Relaxed structures from a DFT study of the etch step (*N)SiF3 + HF(g) + HF(g) → *NH + HF(g) + SiF4(g) (HF breaking the last Si-N back bond, with a second HF as the proton's relay; once the site has reacted with 2 HF; the site also has a dative bond to *NH2) on amorphous Si3N4 with 4.3 NH2 and 4.3 NH per nm²

They can include metastable forms, forms that only their symmetry keeps from distorting, and reference structures, such as a clean host or a free molecule. Many lattices were held, and may come from another functional. Learned potentials proposed many of the starting structures, and made any amorphous part.

A slab (5 F, 30 H, 45 N and 31 Si atoms), relaxed in r2SCAN+rVV10 with the first 39 atoms held:
111
Lattice="10.7284 0 0 0.5929 10.8538 0 0 0 25" pbc="T T F"
H 2.188 4.547 6
H 5.754 2.33 6.18
H 10.494 4.261 6.169
H 3.997 7.335 6.398
H 6.981 8.052 6.418
H 3.483 2.948 6.589
H 6.258 10.457 6.727
H 5.228 4.859 6.786
Si 1.007 4.577 6.898
H 1.956 8.568 7.009
H 10.335 1.802 7.179
N 3.734 6.919 7.282
Si 5.192 1.868 7.478
N 3.711 2.662 7.536
N 8.811 6.255 7.483
H 2.967 10.382 7.474
N 5.474 0.144 7.553
H 8.732 0.884 7.606
H 11.187 8.916 7.608
N 0.959 6.191 7.706
Si 7.428 7.49 7.714
N 8.138 0.096 7.828
Si 4.791 5.75 7.882
Si 2.231 7.385 7.867
N 10.335 8.554 8.019
N 1.193 3.546 8.275
Si 10.277 6.88 8.401
N 3.258 10.443 8.433
Si 10.619 2.415 8.501
N 6.178 6.616 8.522
Si 6.697 0.455 8.707
N 6.376 2.136 8.839
Si 2.889 3.427 8.774
Si 9.291 9.658 8.783
Si 8.696 4.95 8.914
N 7.897 8.588 8.904
N 9.094 3.269 8.985
N 3.942 4.813 9.137
N 2.371 7.853 9.543
Si 2.254 0.79 9.626
N 0.528 1.136 9.577
Si 3.49 9.259 9.633
Si 7.492 3.024 9.847
N 9.819 5.957 9.779
N 7.28 4.735 9.9
N 3.016 2.286 10.043
N 4.982 8.623 10.007
Si 6.644 8.911 10.046
Si 6.444 6.201 10.217
N 7.104 10.526 10.346
N 9.643 10.494 10.322
Si 3.942 5.109 10.822
N 3.417 10.559 10.814
Si 10.523 0.221 10.9
H 10.926 3.682 10.887
Si 1.953 7.123 11.079
N 7.067 7.584 11.093
N 2.325 5.435 11.205
N 5.05 6.276 11.257
Si 10.06 5.716 11.446
N 7.738 2.402 11.456
Si 8.418 10.312 11.523
Si 3.669 2.438 11.644
N 4.61 3.798 11.626
N 10.317 4.007 11.634
Si 4.707 7.931 11.622
N 0.962 9.65 11.637
N 0.384 7.042 11.749
N 3.042 7.991 12.14
N 4.729 1.24 12.236
H 2.112 5.227 12.184
N 10.475 1.319 12.281
Si 9.348 2.71 12.274
H 1.636 3.288 12.305
Si 4.368 10.677 12.276
Si 10.626 8.538 12.447
N 8.957 8.846 12.393
H 5.017 4.042 12.524
N 8.785 6.023 12.544
Si 6.429 1.737 12.568
Si 7.929 7.483 12.554
N 5.269 9.262 12.592
N 2.269 2.607 12.743
N 7.382 0.359 12.908
Si 2.132 9.297 12.876
Si 1.236 1.259 13.223
H 8.529 5.276 13.181
N 2.923 10.759 13.341
H 5.769 9.103 13.463
H 7.918 10.669 13.758
N 6.209 2.809 13.862
N 9.049 3.251 13.881
N 0.85 8.749 13.898
N 7.003 7.584 14.015
H 6.869 3.527 14.113
H 6.305 6.868 14.185
H 9.822 3.772 14.283
F 1.058 4.293 14.253
F 3.451 4.472 14.282
H 5.36 2.801 14.41
H 8.58 2.664 14.555
H 0.955 8.038 14.61
Si 2.344 3.36 14.744
N 1.038 1.846 14.888
H 7.557 7.694 14.857
F 3.54 2.185 14.992
H 10.847 2.194 15.137
H 1.342 1.169 15.594
H 3.291 1.015 16.096
F 2.209 3.715 16.313
F 2.853 0.366 16.622

A slab (5 F, 30 H, 45 N and 31 Si atoms), relaxed in r2SCAN+rVV10 with the first 39 atoms held:
111
Lattice="10.7284 0 0 0.5929 10.8538 0 0 0 25" pbc="T T F"
H 2.188 4.547 6
H 5.754 2.33 6.18
H 10.494 4.261 6.169
H 3.997 7.335 6.398
H 6.981 8.052 6.418
H 3.483 2.948 6.589
H 6.258 10.457 6.727
H 5.228 4.859 6.786
Si 1.007 4.577 6.898
H 1.956 8.568 7.009
H 10.335 1.802 7.179
N 3.734 6.919 7.282
Si 5.192 1.868 7.478
N 3.711 2.662 7.536
N 8.811 6.255 7.483
H 2.967 10.382 7.474
N 5.474 0.144 7.553
H 8.732 0.884 7.606
H 11.187 8.916 7.608
N 0.959 6.191 7.706
Si 7.428 7.49 7.714
N 8.138 0.096 7.828
Si 4.791 5.75 7.882
Si 2.231 7.385 7.867
N 10.335 8.554 8.019
N 1.193 3.546 8.275
Si 10.277 6.88 8.401
N 3.258 10.443 8.433
Si 10.619 2.415 8.501
N 6.178 6.616 8.522
Si 6.697 0.455 8.707
N 6.376 2.136 8.839
Si 2.889 3.427 8.774
Si 9.291 9.658 8.783
Si 8.696 4.95 8.914
N 7.897 8.588 8.904
N 9.094 3.269 8.985
N 3.942 4.813 9.137
N 2.371 7.853 9.543
Si 2.254 0.794 9.626
N 0.527 1.137 9.58
Si 3.488 9.262 9.631
Si 7.49 3.023 9.847
N 9.819 5.954 9.783
N 7.279 4.735 9.901
N 3.035 2.279 10.025
N 4.979 8.62 10.002
Si 6.642 8.911 10.045
Si 6.441 6.2 10.217
N 7.1 10.527 10.345
N 9.639 10.495 10.324
Si 3.929 5.109 10.82
N 3.407 10.553 10.816
Si 10.519 0.229 10.905
H 0.236 3.672 10.984
Si 1.939 7.129 11.074
N 7.063 7.582 11.092
N 2.302 5.44 11.165
N 5.045 6.271 11.255
N 7.72 2.407 11.463
Si 10.048 5.717 11.453
Si 8.413 10.322 11.524
Si 4.703 7.928 11.615
N 0.96 9.648 11.633
Si 3.617 2.43 11.66
N 4.538 3.807 11.667
N 10.317 4.013 11.692
N 11.103 7.042 11.764
H 2.047 5.187 12.118
N 3.037 7.978 12.144
N 4.716 1.239 12.23
N 10.45 1.307 12.292
Si 9.335 2.694 12.295
Si 4.363 10.673 12.274
H 1.643 3.31 12.438
Si 10.62 8.546 12.449
N 8.951 8.854 12.396
H 5.042 4.007 12.527
Si 6.404 1.734 12.563
N 8.771 6.026 12.551
Si 7.923 7.491 12.555
N 5.27 9.256 12.583
N 2.241 2.53 12.709
N 7.366 0.366 12.915
Si 2.134 9.296 12.868
Si 1.245 1.258 13.237
H 8.494 5.274 13.173
N 2.933 10.74 13.354
H 5.766 9.094 13.455
N 6.133 2.836 13.843
H 7.892 10.666 13.758
N 9.006 3.203 13.909
N 0.848 8.762 13.903
N 7.006 7.599 14.023
H 6.871 3.4 14.234
H 6.342 6.855 14.213
H 9.775 3.701 14.343
H 5.362 2.674 14.476
H 8.587 2.572 14.579
H 0.949 8.038 14.604
H 7.573 7.733 14.853
N 0.782 1.508 14.964
F 1.014 3.957 14.967
H 10.509 1.686 15.055
H 0.954 0.617 15.433
F 3.094 2.045 15.61
Si 1.789 2.919 15.933
F 2.614 4.081 16.688
F 9.165 2.032 16.765
H 10.001 2.218 17.153
F 0.926 2.49 17.25

A slab (5 F, 30 H, 45 N and 31 Si atoms), relaxed in r2SCAN+rVV10 with the first 39 atoms held:
111
Lattice="10.7284 0 0 0.5929 10.8538 0 0 0 25" pbc="T T F"
H 2.188 4.547 6
H 5.754 2.33 6.18
H 10.494 4.261 6.169
H 3.997 7.335 6.398
H 6.981 8.052 6.418
H 3.483 2.948 6.589
H 6.258 10.457 6.727
H 5.228 4.859 6.786
Si 1.007 4.577 6.898
H 1.956 8.568 7.009
H 10.335 1.802 7.179
N 3.734 6.919 7.282
Si 5.192 1.868 7.478
N 3.711 2.662 7.536
N 8.811 6.255 7.483
H 2.967 10.382 7.474
N 5.474 0.144 7.553
H 8.732 0.884 7.606
H 11.187 8.916 7.608
N 0.959 6.191 7.706
Si 7.428 7.49 7.714
N 8.138 0.096 7.828
Si 4.791 5.75 7.882
Si 2.231 7.385 7.867
N 10.335 8.554 8.019
N 1.193 3.546 8.275
Si 10.277 6.88 8.401
N 3.258 10.443 8.433
Si 10.619 2.415 8.501
N 6.178 6.616 8.522
Si 6.697 0.455 8.707
N 6.376 2.136 8.839
Si 2.889 3.427 8.774
Si 9.291 9.658 8.783
Si 8.696 4.95 8.914
N 7.897 8.588 8.904
N 9.094 3.269 8.985
N 3.942 4.813 9.137
N 2.371 7.853 9.543
Si 2.253 0.789 9.626
N 0.528 1.136 9.577
Si 3.489 9.259 9.633
Si 7.492 3.023 9.85
N 9.818 5.957 9.779
N 7.28 4.735 9.9
N 3.016 2.284 10.041
N 4.982 8.623 10.006
Si 6.644 8.911 10.045
Si 6.444 6.201 10.218
N 7.104 10.526 10.346
N 9.642 10.496 10.323
Si 3.944 5.108 10.823
N 3.415 10.558 10.816
Si 10.523 0.223 10.9
H 10.909 3.679 10.876
Si 1.954 7.119 11.078
N 7.065 7.585 11.094
N 2.327 5.432 11.205
N 5.05 6.276 11.256
Si 10.06 5.715 11.447
N 7.738 2.399 11.458
Si 8.418 10.312 11.523
Si 3.68 2.436 11.634
N 4.619 3.796 11.618
N 10.313 4.006 11.631
Si 4.708 7.931 11.621
N 0.96 9.652 11.637
N 0.385 7.042 11.747
N 3.042 7.991 12.137
N 4.732 1.236 12.232
H 2.11 5.226 12.183
N 10.479 1.323 12.28
Si 9.347 2.713 12.282
H 1.638 3.28 12.275
Si 4.369 10.677 12.278
Si 10.627 8.536 12.445
N 8.958 8.845 12.391
H 5.04 4.028 12.514
N 8.788 6.024 12.548
Si 6.432 1.736 12.573
Si 7.93 7.482 12.554
N 5.266 9.26 12.595
N 2.274 2.616 12.733
N 7.383 0.357 12.911
Si 2.132 9.297 12.87
Si 1.237 1.263 13.221
H 8.523 5.275 13.179
N 2.921 10.759 13.344
H 5.788 9.105 13.455
H 7.915 10.665 13.759
N 6.187 2.815 13.855
N 9.039 3.24 13.888
N 0.854 8.744 13.897
N 7.001 7.58 14.015
H 6.871 3.485 14.163
F 1.07 4.31 14.183
F 3.447 4.537 14.245
H 6.288 6.872 14.159
H 9.786 3.769 14.325
H 5.352 2.76 14.425
H 8.585 2.634 14.557
H 0.964 8.014 14.589
Si 2.367 3.383 14.661
N 1.049 1.869 14.878
H 7.567 7.625 14.855
F 3.524 2.255 14.992
H 0.139 2.209 15.179
H 1.4 1.211 15.57
F 2.158 3.81 16.257
H 0.602 3.865 16.637
F 10.397 3.696 16.691

A slab (5 F, 30 H, 45 N and 31 Si atoms), relaxed in r2SCAN+rVV10 with the first 39 atoms held:
111
Lattice="10.7284 0 0 0.5929 10.8538 0 0 0 25" pbc="T T F"
H 2.188 4.547 6
H 5.754 2.33 6.18
H 10.494 4.261 6.169
H 3.997 7.335 6.398
H 6.981 8.052 6.418
H 3.483 2.948 6.589
H 6.258 10.457 6.727
H 5.228 4.859 6.786
Si 1.007 4.577 6.898
H 1.956 8.568 7.009
H 10.335 1.802 7.179
N 3.734 6.919 7.282
Si 5.192 1.868 7.478
N 3.711 2.662 7.536
N 8.811 6.255 7.483
H 2.967 10.382 7.474
N 5.474 0.144 7.553
H 8.732 0.884 7.606
H 11.187 8.916 7.608
N 0.959 6.191 7.706
Si 7.428 7.49 7.714
N 8.138 0.096 7.828
Si 4.791 5.75 7.882
Si 2.231 7.385 7.867
N 10.335 8.554 8.019
N 1.193 3.546 8.275
Si 10.277 6.88 8.401
N 3.258 10.443 8.433
Si 10.619 2.415 8.501
N 6.178 6.616 8.522
Si 6.697 0.455 8.707
N 6.376 2.136 8.839
Si 2.889 3.427 8.774
Si 9.291 9.658 8.783
Si 8.696 4.95 8.914
N 7.897 8.588 8.904
N 9.094 3.269 8.985
N 3.942 4.813 9.137
N 2.371 7.853 9.543
Si 2.246 0.796 9.62
N 0.522 1.12 9.559
Si 3.479 9.258 9.631
Si 7.493 3.025 9.845
N 9.813 5.961 9.781
N 7.28 4.735 9.898
N 4.977 8.636 10.006
Si 6.643 8.911 10.042
N 2.999 2.288 10.055
Si 6.441 6.197 10.216
N 7.105 10.525 10.345
N 9.643 10.487 10.325
Si 3.935 5.101 10.817
N 3.385 10.559 10.823
Si 10.524 0.223 10.892
N 2.305 5.42 11.146
Si 1.949 7.104 11.072
N 7.054 7.586 11.094
H 0.396 3.679 11.175
N 5.043 6.272 11.248
Si 10.054 5.716 11.447
N 7.741 2.411 11.46
Si 8.418 10.311 11.524
N 4.622 3.793 11.606
Si 4.712 7.923 11.612
N 0.962 9.656 11.645
Si 3.637 2.462 11.668
N 10.326 4.026 11.7
N 11.11 7.04 11.753
H 2.024 5.109 12.073
N 3.045 7.974 12.13
N 4.739 1.24 12.199
Si 4.4 10.676 12.226
N 10.494 1.329 12.259
Si 9.356 2.713 12.281
N 8.955 8.845 12.398
H 5.045 4.041 12.496
N 8.764 6.021 12.532
Si 10.625 8.536 12.451
Si 6.425 1.738 12.554
Si 7.918 7.486 12.556
N 5.272 9.258 12.58
N 2.346 2.582 12.834
N 7.383 0.365 12.908
Si 2.136 9.271 12.856
Si 1.249 1.304 13.209
H 8.514 5.284 13.182
N 2.948 10.734 13.362
H 5.734 9.1 13.473
N 6.16 2.814 13.849
H 7.894 10.669 13.753
N 9.019 3.192 13.906
N 0.865 8.738 13.897
F 3.318 4.686 13.96
N 6.993 7.585 14.014
H 6.867 3.448 14.186
H 6.327 6.847 14.212
Si 2.321 3.45 14.341
H 9.739 3.76 14.337
H 5.372 2.709 14.471
H 8.583 2.559 14.563
H 0.971 8.02 14.602
H 3.575 10.573 14.639
F 1.084 4.425 14.698
N 0.992 1.899 14.838
H 7.52 7.783 14.856
H 10.774 2.198 15.046
F 4.13 10.405 15.51
H 1.323 1.333 15.628
F 3.227 2.912 15.55
H 3.161 10.832 16.594
F 1.816 0.337 17.071

A slab (5 F, 30 H, 45 N and 31 Si atoms), relaxed in r2SCAN+rVV10 with the first 39 atoms held:
111
Lattice="10.7284 0 0 0.5929 10.8538 0 0 0 25" pbc="T T F"
H 2.188 4.547 6
H 5.754 2.33 6.18
H 10.494 4.261 6.169
H 3.997 7.335 6.398
H 6.981 8.052 6.418
H 3.483 2.948 6.589
H 6.258 10.457 6.727
H 5.228 4.859 6.786
Si 1.007 4.577 6.898
H 1.956 8.568 7.009
H 10.335 1.802 7.179
N 3.734 6.919 7.282
Si 5.192 1.868 7.478
N 3.711 2.662 7.536
N 8.811 6.255 7.483
H 2.967 10.382 7.474
N 5.474 0.144 7.553
H 8.732 0.884 7.606
H 11.187 8.916 7.608
N 0.959 6.191 7.706
Si 7.428 7.49 7.714
N 8.138 0.096 7.828
Si 4.791 5.75 7.882
Si 2.231 7.385 7.867
N 10.335 8.554 8.019
N 1.193 3.546 8.275
Si 10.277 6.88 8.401
N 3.258 10.443 8.433
Si 10.619 2.415 8.501
N 6.178 6.616 8.522
Si 6.697 0.455 8.707
N 6.376 2.136 8.839
Si 2.889 3.427 8.774
Si 9.291 9.658 8.783
Si 8.696 4.95 8.914
N 7.897 8.588 8.904
N 9.094 3.269 8.985
N 3.942 4.813 9.137
N 2.371 7.853 9.543
Si 2.249 0.794 9.622
N 0.524 1.121 9.559
Si 3.481 9.259 9.631
Si 7.493 3.024 9.846
N 9.814 5.96 9.782
N 7.28 4.736 9.9
N 4.977 8.631 10.004
Si 6.641 8.912 10.041
N 2.999 2.288 10.055
Si 6.439 6.198 10.216
N 7.103 10.525 10.345
N 9.641 10.494 10.323
Si 3.936 5.102 10.817
N 3.396 10.558 10.822
Si 10.526 0.221 10.889
N 2.307 5.42 11.145
Si 1.949 7.105 11.073
N 7.052 7.586 11.094
H 0.393 3.678 11.18
N 5.042 6.273 11.25
Si 10.053 5.714 11.449
N 7.742 2.407 11.458
Si 8.417 10.314 11.521
N 4.628 3.792 11.601
Si 4.708 7.925 11.613
N 0.96 9.648 11.628
Si 3.645 2.462 11.663
N 10.325 4.026 11.71
N 11.111 7.036 11.758
H 2.021 5.103 12.069
N 3.041 7.977 12.131
N 4.737 1.24 12.208
Si 4.389 10.678 12.248
N 10.499 1.328 12.26
Si 9.355 2.706 12.284
Si 10.624 8.536 12.445
N 8.955 8.845 12.389
H 5.062 4.035 12.488
N 8.768 6.024 12.54
Si 6.425 1.737 12.556
Si 7.919 7.487 12.553
N 5.265 9.257 12.587
N 2.35 2.593 12.832
Si 2.132 9.283 12.85
N 7.384 0.364 12.908
Si 1.254 1.307 13.201
H 8.487 5.277 13.166
N 2.935 10.742 13.35
H 5.779 9.098 13.451
N 6.161 2.825 13.842
H 7.906 10.668 13.754
N 9.011 3.16 13.909
N 0.856 8.756 13.89
F 3.329 4.686 13.955
N 6.996 7.595 14.014
H 6.896 3.412 14.204
H 6.302 6.876 14.188
Si 2.378 3.424 14.351
H 9.703 3.746 14.356
H 5.387 2.702 14.48
H 8.613 2.509 14.571
H 0.963 8.058 14.614
F 1.168 4.424 14.83
N 1.061 1.892 14.857
H 7.546 7.715 14.857
H 3.266 10.622 14.915
H 0.138 2.157 15.187
F 3.314 2.899 15.539
H 1.497 1.28 15.554
F 3.355 10.646 15.891
H 10.918 4.163 16.196
F 10.213 3.769 16.669

A slab (5 F, 30 H, 45 N and 31 Si atoms), relaxed in r2SCAN+rVV10 with the first 39 atoms held:
111
Lattice="10.7284 0 0 0.5929 10.8538 0 0 0 25" pbc="T T F"
H 2.188 4.547 6
H 5.754 2.33 6.18
H 10.494 4.261 6.169
H 3.997 7.335 6.398
H 6.981 8.052 6.418
H 3.483 2.948 6.589
H 6.258 10.457 6.727
H 5.228 4.859 6.786
Si 1.007 4.577 6.898
H 1.956 8.568 7.009
H 10.335 1.802 7.179
N 3.734 6.919 7.282
Si 5.192 1.868 7.478
N 3.711 2.662 7.536
N 8.811 6.255 7.483
H 2.967 10.382 7.474
N 5.474 0.144 7.553
H 8.732 0.884 7.606
H 11.187 8.916 7.608
N 0.959 6.191 7.706
Si 7.428 7.49 7.714
N 8.138 0.096 7.828
Si 4.791 5.75 7.882
Si 2.231 7.385 7.867
N 10.335 8.554 8.019
N 1.193 3.546 8.275
Si 10.277 6.88 8.401
N 3.258 10.443 8.433
Si 10.619 2.415 8.501
N 6.178 6.616 8.522
Si 6.697 0.455 8.707
N 6.376 2.136 8.839
Si 2.889 3.427 8.774
Si 9.291 9.658 8.783
Si 8.696 4.95 8.914
N 7.897 8.588 8.904
N 9.094 3.269 8.985
N 3.942 4.813 9.137
N 2.371 7.853 9.543
Si 2.246 0.797 9.62
N 0.522 1.12 9.56
Si 3.479 9.258 9.631
Si 7.493 3.025 9.845
N 9.813 5.96 9.781
N 7.279 4.735 9.898
N 4.977 8.635 10.007
Si 6.643 8.911 10.041
N 2.998 2.289 10.057
Si 6.441 6.197 10.215
N 7.104 10.525 10.345
N 9.643 10.488 10.325
Si 3.933 5.102 10.817
N 3.387 10.559 10.822
Si 10.524 0.223 10.892
N 2.304 5.421 11.144
Si 1.948 7.105 11.072
N 7.054 7.586 11.094
H 0.397 3.678 11.175
N 5.043 6.271 11.247
Si 10.054 5.715 11.447
N 7.74 2.411 11.46
Si 8.417 10.312 11.524
N 4.615 3.795 11.612
Si 4.712 7.923 11.613
N 0.963 9.655 11.643
Si 3.634 2.463 11.672
N 10.326 4.026 11.7
N 11.109 7.041 11.753
H 2.023 5.11 12.073
N 3.045 7.973 12.131
N 4.737 1.241 12.201
Si 4.4 10.676 12.226
N 10.492 1.328 12.26
Si 9.355 2.713 12.28
N 8.954 8.845 12.397
H 5.042 4.046 12.499
N 8.763 6.02 12.531
Si 10.624 8.537 12.451
Si 6.424 1.738 12.554
Si 7.919 7.485 12.555
N 5.273 9.258 12.58
N 2.341 2.58 12.839
N 7.382 0.366 12.908
Si 2.135 9.27 12.857
Si 1.246 1.3 13.212
H 8.513 5.283 13.179
N 2.949 10.731 13.363
H 5.731 9.103 13.476
H 7.891 10.666 13.75
N 6.161 2.814 13.851
N 9.016 3.194 13.904
N 0.862 8.741 13.897
F 3.291 4.696 13.962
N 6.998 7.587 14.016
H 6.861 3.459 14.179
H 6.324 6.854 14.211
Si 2.305 3.453 14.344
H 9.739 3.759 14.336
H 5.368 2.716 14.468
H 8.572 2.566 14.558
H 0.966 8.023 14.603
H 3.592 10.579 14.633
F 1.06 4.416 14.699
N 0.984 1.889 14.841
H 7.534 7.766 14.856
H 10.765 2.181 15.05
F 4.166 10.422 15.494
H 1.326 1.329 15.631
F 3.207 2.927 15.56
H 2.626 0.01 16.593
F 1.881 0.368 17.081

A slab (5 F, 30 H, 45 N and 31 Si atoms), relaxed in r2SCAN+rVV10 with the first 39 atoms held:
111
Lattice="10.7284 0 0 0.5929 10.8538 0 0 0 25" pbc="T T F"
H 2.188 4.547 6
H 5.754 2.33 6.18
H 10.494 4.261 6.169
H 3.997 7.335 6.398
H 6.981 8.052 6.418
H 3.483 2.948 6.589
H 6.258 10.457 6.727
H 5.228 4.859 6.786
Si 1.007 4.577 6.898
H 1.956 8.568 7.009
H 10.335 1.802 7.179
N 3.734 6.919 7.282
Si 5.192 1.868 7.478
N 3.711 2.662 7.536
N 8.811 6.255 7.483
H 2.967 10.382 7.474
N 5.474 0.144 7.553
H 8.732 0.884 7.606
H 11.187 8.916 7.608
N 0.959 6.191 7.706
Si 7.428 7.49 7.714
N 8.138 0.096 7.828
Si 4.791 5.75 7.882
Si 2.231 7.385 7.867
N 10.335 8.554 8.019
N 1.193 3.546 8.275
Si 10.277 6.88 8.401
N 3.258 10.443 8.433
Si 10.619 2.415 8.501
N 6.178 6.616 8.522
Si 6.697 0.455 8.707
N 6.376 2.136 8.839
Si 2.889 3.427 8.774
Si 9.291 9.658 8.783
Si 8.696 4.95 8.914
N 7.897 8.588 8.904
N 9.094 3.269 8.985
N 3.942 4.813 9.137
N 2.371 7.853 9.543
Si 2.254 0.794 9.624
N 0.527 1.12 9.557
Si 3.487 9.26 9.63
Si 7.495 3.024 9.844
N 9.814 5.959 9.782
N 7.279 4.735 9.9
N 4.979 8.623 10.004
Si 6.642 8.912 10.043
N 2.997 2.294 10.062
Si 6.439 6.199 10.216
N 7.101 10.527 10.346
N 9.639 10.493 10.321
Si 3.933 5.108 10.814
N 3.417 10.56 10.812
Si 10.526 0.216 10.883
Si 1.948 7.114 11.079
N 7.058 7.584 11.092
H 0.395 3.682 11.167
N 2.308 5.426 11.154
N 5.042 6.274 11.254
Si 10.054 5.716 11.447
N 7.746 2.408 11.457
Si 8.417 10.316 11.522
N 4.616 3.8 11.614
Si 4.704 7.93 11.617
N 0.961 9.644 11.627
Si 3.637 2.462 11.674
N 10.332 4.027 11.706
N 11.109 7.036 11.761
H 2 5.085 12.062
N 3.04 7.98 12.141
N 4.732 1.248 12.227
N 10.493 1.325 12.25
Si 9.362 2.706 12.276
Si 4.373 10.68 12.268
Si 10.623 8.539 12.444
N 8.953 8.848 12.392
H 5.042 4.081 12.488
N 8.767 6.022 12.537
Si 6.424 1.736 12.554
Si 7.921 7.488 12.55
N 5.271 9.262 12.584
N 2.341 2.584 12.844
N 7.386 0.369 12.91
Si 2.131 9.293 12.867
Si 1.255 1.273 13.182
H 8.507 5.279 13.174
N 2.927 10.747 13.333
H 5.764 9.11 13.46
H 7.887 10.669 13.751
N 6.221 2.791 13.884
N 9.038 3.184 13.906
N 0.845 8.76 13.894
N 7.002 7.592 14.018
H 6.896 3.511 14.089
F 3.49 4.481 14.158
H 6.315 6.869 14.201
H 5.318 2.977 14.291
H 9.75 3.761 14.337
Si 2.381 3.305 14.41
H 8.576 2.572 14.564
H 0.945 8.059 14.616
N 1.026 1.844 14.845
F 1.248 4.342 14.897
H 7.554 7.734 14.855
H 10.828 2.183 15.08
H 1.324 1.155 15.541
H 4.22 1.19 15.52
F 3.339 2.592 15.549
F 4.506 0.293 15.612
H 3.615 10.594 16.163
F 2.753 10.572 16.544
